Relaxed structures: GaAs0.25Sb0.75/AlAs on In0.275Al0.725As(110)

Each layer is strained to the substrate's lattice, and an alloy is one quasirandom cell.

Bulk GaAs0.25Sb0.75, strained in its (110) plane (4 As, 16 Ga and 12 Sb atoms), relaxed in r2SCAN+rVV10:
32
Lattice="8.1756 0 0 0 11.562 0 0 0 8.6824" pbc="T T T"
As 2.024 4.289 1.106
Sb 6.147 4.282 1.098
Ga 3.978 5.728 1.101
Ga 0.105 5.757 1.087
As 2.02 10.109 1.102
Sb 6.147 10.119 1.103
Ga 3.983 11.509 1.091
Ga 0.099 0.027 1.18
As 0.066 1.395 3.234
Sb 4.053 1.396 3.238
Ga 6.241 2.783 3.246
Ga 1.964 2.913 3.161
Sb 0.05 7.222 3.242
Sb 4.031 7.218 3.241
Ga 6.127 8.675 3.242
Ga 2.042 8.852 3.256
Ga 0.114 0.053 5.326
Sb 2.029 4.267 5.416
Sb 6.15 4.28 5.404
Ga 0.022 5.838 5.431
Ga 4.069 5.812 5.417
As 2.023 10.117 5.406
Sb 6.144 10.126 5.406
Ga 3.968 11.544 5.424
Sb 0.051 1.38 7.611
Sb 4.034 1.393 7.617
Ga 6.138 2.869 7.595
Sb 0.048 7.227 7.616
Sb 4.036 7.228 7.615
Ga 6.143 8.71 7.608
Ga 2.025 8.876 7.593
Ga 2.034 2.999 7.704

Bulk AlAs, strained in its (110) plane (AlAs), relaxed in r2SCAN+rVV10:
{"group": "Imm2", "cell": {"a": 3.962, "b": 4.088, "c": 5.781}, "sites": [["Al", "2a", 0, 0, 0.252], ["As", "2b", 0, 0.5, 0.498]]}

A superlattice of the two layers (32 Al, 40 As, 32 Ga and 24 Sb atoms), relaxed in r2SCAN:
128
Lattice="8.1756 0 0 0 11.562 0 0 0 33.2118" pbc="T T T"
Ga 3.993 0.01 0.982
As 2.021 4.302 1.044
Ga 0.091 5.799 1.004
Ga 3.987 5.766 1.039
Ga 0.086 0.088 1.103
Sb 6.145 4.295 1.096
As 2.022 10.141 1.092
Sb 6.148 10.134 1.053
Ga 1.968 2.96 3.123
As 0.069 1.427 3.189
Sb 4.051 1.42 3.176
Ga 6.241 2.819 3.246
Sb 0.055 7.265 3.18
Sb 4.027 7.258 3.191
Ga 6.126 8.726 3.222
Ga 2.044 8.911 3.249
Ga 0.112 0.089 5.287
Ga 3.969 0.02 5.379
Sb 2.027 4.302 5.385
Sb 6.151 4.32 5.394
Ga 4.066 5.849 5.369
Ga 0.023 5.882 5.376
As 2.023 10.156 5.395
Sb 6.144 10.162 5.392
Sb 0.049 1.416 7.574
Sb 4.035 1.435 7.577
Ga 6.14 2.91 7.584
Sb 0.047 7.259 7.577
Sb 4.038 7.264 7.573
Ga 6.144 8.747 7.596
Ga 2.024 8.907 7.573
Ga 2.031 3.037 7.679
Ga 0.102 5.799 9.742
Ga 3.98 5.775 9.746
Ga 3.983 11.555 9.74
Ga 0.095 0.066 9.827
As 2.025 4.335 9.761
Sb 6.145 4.322 9.772
As 2.021 10.152 9.756
Sb 6.144 10.154 9.779
Ga 1.968 2.97 11.823
As 0.071 1.446 11.872
Sb 4.05 1.441 11.893
Ga 6.242 2.825 11.925
Sb 0.057 7.263 11.902
Sb 4.026 7.257 11.892
Ga 6.127 8.709 11.927
Ga 2.044 8.904 11.913
Ga 0.105 0.114 13.957
Ga 3.982 0.033 14.082
Sb 2.024 4.302 14.098
Sb 6.157 4.315 14.086
Ga 4.078 5.84 14.062
Ga 0.015 5.89 14.101
As 2.022 10.174 14.056
Sb 6.151 10.172 14.086
Ga 2.038 8.872 16.197
Sb 0.016 1.402 16.256
Sb 4.075 1.411 16.303
Ga 6.138 2.968 16.329
Sb 0.017 7.26 16.301
Sb 4.074 7.259 16.252
Ga 6.14 8.811 16.335
Ga 2.041 2.989 16.37
As 2.047 4.334 18.419
As 6.129 4.327 18.381
Al 0.004 5.708 18.446
Al 4.085 5.722 18.423
As 2.047 10.095 18.36
As 6.13 10.101 18.424
Al 0.003 11.468 18.436
Al 4.086 11.473 18.464
Al 2.044 8.603 20.333
As 4.089 1.43 20.391
As 8.174 1.428 20.37
Al 2.044 2.831 20.368
Al 6.131 2.84 20.351
As 4.089 7.201 20.383
As 8.174 7.202 20.392
Al 6.131 8.606 20.371
As 2.043 4.308 22.346
As 6.132 4.31 22.336
As 2.043 10.089 22.319
As 6.131 10.093 22.341
Al 0 11.514 22.347
Al 0.001 5.728 22.361
Al 4.086 5.728 22.356
Al 4.087 11.511 22.356
As 0.001 1.418 24.331
As 4.085 1.419 24.331
Al 2.043 2.84 24.327
Al 6.131 2.838 24.317
As 0.001 7.204 24.331
As 4.086 7.203 24.33
Al 2.043 8.627 24.315
Al 6.132 8.623 24.32
As 2.042 4.308 26.308
As 6.132 4.311 26.293
Al 0 5.732 26.306
Al 4.086 5.731 26.309
As 2.043 10.09 26.307
As 6.131 10.095 26.294
Al 0 11.514 26.315
Al 4.087 11.512 26.307
As 4.091 1.418 28.283
As 8.171 1.416 28.304
Al 2.044 2.832 28.285
Al 6.131 2.847 28.276
As 4.091 7.203 28.288
As 8.17 7.203 28.281
Al 2.043 8.616 28.291
Al 6.131 8.629 28.271
As 2.045 4.317 30.25
As 6.129 4.318 30.253
Al 0.01 5.724 30.251
Al 4.076 5.734 30.268
As 2.046 10.085 30.278
As 6.129 10.087 30.254
Al 0.009 11.497 30.287
Al 4.077 11.502 30.257
As 0.034 1.433 32.248
As 4.05 1.438 32.202
Al 6.133 2.77 32.172
Al 2.039 2.875 32.237
As 0.037 7.206 32.21
As 4.05 7.203 32.249
Al 6.137 8.542 32.179
Al 2.036 8.659 32.292
